Relaxed surfaces of TmRh2Ge2 (I4/mmm)

Miller indices refer to the conventional cell with roughly a = 4.1 Å, c = 10.2 Å. A slab's termination, or an adsorbate's site, needn't be the most stable one. Unless it was free, the lattice is the bulk crystal's, which may come from another functional.

A (001) slab (6 Ge, 6 Rh and 3 Tm atoms), relaxed in r2SCAN with the first 5 atoms held:
15
Lattice="4.0862 0 0 0 4.0862 0 0 0 29.397" pbc="T T F"
Tm 2.043 2.043 12.761
Ge 0 0 13.995
Rh 2.043 0 15.316
Rh 0 2.043 15.316
Ge 2.043 2.043 16.636
Tm 0 0 8.171
Ge 2.043 2.043 8.684
Rh 2.043 0 10.172
Rh 0 2.043 10.172
Ge 0 0 11.571
Tm 0 0 17.831
Ge 2.043 2.043 19.104
Rh 2.043 0 20.342
Rh 0 2.043 20.342
Ge 0 0 21.639

A (001) slab (12 Ge, 12 Rh and 6 Tm atoms), relaxed in r2SCAN:
30
Lattice="5.7788 0 0 0 5.7788 0 0 0 30.6317" pbc="T T F"
Tm 0 0 8.289
Ge 2.889 0 8.787
Ge 0 2.889 8.793
Rh 1.469 1.465 10.202
Rh 4.31 1.465 10.202
Rh 1.469 4.313 10.202
Rh 4.31 4.313 10.202
Ge 0 0 11.472
Ge 2.889 2.889 11.585
Tm 2.889 0 12.828
Tm 0 2.889 12.789
Ge 0 0 13.948
Ge 2.889 2.889 14.02
Rh 1.425 1.445 15.316
Rh 4.354 1.445 15.316
Rh 1.425 4.334 15.316
Rh 4.354 4.334 15.316
Ge 2.889 0 16.612
Ge 0 2.889 16.683
Tm 0 0 17.842
Tm 2.889 2.889 17.803
Ge 2.889 0 19.047
Ge 0 2.889 19.159
Rh 1.469 1.424 20.429
Rh 4.31 1.424 20.429
Rh 1.469 4.355 20.429
Rh 4.31 4.355 20.429
Ge 0 0 21.839
Ge 2.889 2.889 21.845
Tm 0 2.889 22.342

A (103) slab (12 Ge, 12 Rh and 6 Tm atoms), relaxed in r2SCAN:
30
Lattice="4.0862 0 0 -2.0431 7.9804 0 0 0 29.6923" pbc="T T F"
Ge 0 7.256 7.916
Rh 2.044 1.718 8.018
Ge 0 2.826 8.259
Tm 2.044 5.116 8.593
Rh 0.001 0.092 8.968
Rh 0.001 6.509 10.327
Ge 0 4.055 10.549
Tm 2.043 1.752 10.75
Ge 2.044 7.363 11.279
Rh 2.044 4.92 11.581
Rh 0 3.358 12.888
Ge 0 0.952 13.174
Tm 0 6.571 13.533
Ge 2.043 4.186 13.902
Rh 2.043 1.778 14.203
Rh 0 0.194 15.489
Ge 2.043 5.766 15.791
Tm 0 3.381 16.159
Ge 2.043 1.021 16.519
Rh 0 6.594 16.805
Rh 2.043 5.032 18.111
Ge 2.042 2.59 18.413
Tm 0 0.221 18.943
Ge 0 5.897 19.143
Rh -0.001 3.444 19.365
Rh 2.043 1.88 20.724
Tm 2.043 4.837 21.1
Ge 0 7.127 21.433
Rh 0 0.254 21.674
Ge 0 2.697 21.776

A (105) slab (24 Ge, 24 Rh and 12 Tm atoms), relaxed in r2SCAN:
60
Lattice="4.0862 0 0 0 22.8452 0 0 0 26.2693" pbc="T T F"
Ge 2.043 2.455 7.828
Ge 0 13.916 8.01
Tm 0 0.368 8.198
Rh 0 16.285 8.413
Rh 2.043 4.773 8.531
Ge 0 5.836 8.926
Ge 2.043 17.22 8.965
Rh 0 2.97 9.088
Rh 2.043 14.524 9.151
Ge 2.043 21.447 9.528
Ge 0 10.087 9.596
Tm 2.043 7.861 9.791
Tm 0 19.28 9.799
Rh 2.043 1.083 10.005
Rh 0 12.534 9.971
Rh 2.043 10.674 10.822
Rh 0 22.113 10.862
Ge 2.043 13.087 11.083
Tm 0 15.587 11.089
Ge 0 1.717 11.171
Tm 2.043 4.143 11.187
Ge 0 6.459 11.46
Ge 2.043 17.923 11.48
Rh 0 8.896 11.801
Rh 2.043 20.369 11.806
Rh 2.043 7.057 12.663
Rh 0 18.489 12.672
Ge 2.043 9.484 12.935
Ge 0 20.908 13.012
Tm 2.043 0.442 13.124
Tm 0 11.9 13.145
Ge 0 2.857 13.334
Ge 2.043 14.279 13.257
Rh 0 5.285 13.606
Rh 2.043 16.697 13.598
Rh 2.043 3.445 14.468
Rh 0 14.818 14.463
Ge 2.043 5.882 14.809
Ge 0 17.263 14.789
Tm 0 8.198 15.082
Ge 2.043 10.624 15.098
Tm 2.043 19.6 15.181
Ge 0 22.099 15.186
Rh 0 1.667 15.447
Rh 2.043 13.073 15.407
Rh 0 11.258 16.265
Rh 2.043 22.652 16.299
Tm 0 4.48 16.478
Tm 2.043 15.906 16.471
Ge 2.043 2.254 16.673
Ge 0 13.739 16.741
Rh 0 20.663 17.118
Rh 2.043 9.371 17.182
Ge 2.043 6.505 17.344
Ge 0 17.967 17.305
Rh 0 7.568 17.739
Rh 2.043 18.901 17.857
Tm 2.043 11.973 18.071
Ge 2.043 21.27 18.259
Ge 0 9.886 18.441

A (104) slab (20 Ge, 20 Rh and 10 Tm atoms), relaxed in r2SCAN with the first 15 atoms held:
50
Lattice="4.0862 0 0 0 19.2777 0 0 0 26.2056" pbc="T T F"
Rh 0 8.506 12.02
Tm 2.043 13.326 12.02
Ge 0 15.713 11.983
Rh 0 18.145 12.02
Ge 0 10.939 12.056
Tm 0 1.955 13.103
Ge 2.043 4.342 13.066
Rh 2.043 6.774 13.103
Rh 2.043 16.413 13.103
Ge 2.043 18.845 13.139
Ge 0 12.248 14.15
Rh 0 5.042 14.186
Ge 0 7.474 14.223
Tm 2.043 9.861 14.186
Rh 0 14.681 14.186
Ge 0 3.47 7.628
Rh 0 5.842 8.122
Tm 2.043 1.418 8.171
Ge 2.043 6.945 8.416
Ge 2.043 11.295 8.736
Rh 2.043 4.086 8.838
Tm 0 9.094 9.091
Rh 2.043 13.686 9.238
Ge 0 14.737 9.568
Ge 0 19.025 9.65
Rh 0 2.274 9.907
Rh 0 11.96 9.882
Tm 2.043 16.87 10.152
Tm 0 5.452 10.809
Rh 2.043 0.536 10.901
Ge 2.043 7.784 10.869
Ge 2.043 3.008 11.02
Rh 2.043 10.237 11.006
Ge 2.043 0.934 15.231
Rh 2.043 12.94 15.201
Rh 2.043 3.365 15.295
Ge 2.043 15.386 15.33
Tm 0 17.71 15.472
Tm 2.043 6.274 16.054
Rh 0 1.581 16.293
Rh 0 11.217 16.321
Ge 0 4.053 16.477
Ge 0 8.423 16.642
Rh 2.043 9.487 16.959
Tm 0 14.063 17.113
Rh 2.043 18.949 17.285
Ge 2.043 11.873 17.475
Ge 2.043 16.26 17.766
Rh 0 17.264 18.197
Ge 0 0.379 18.368
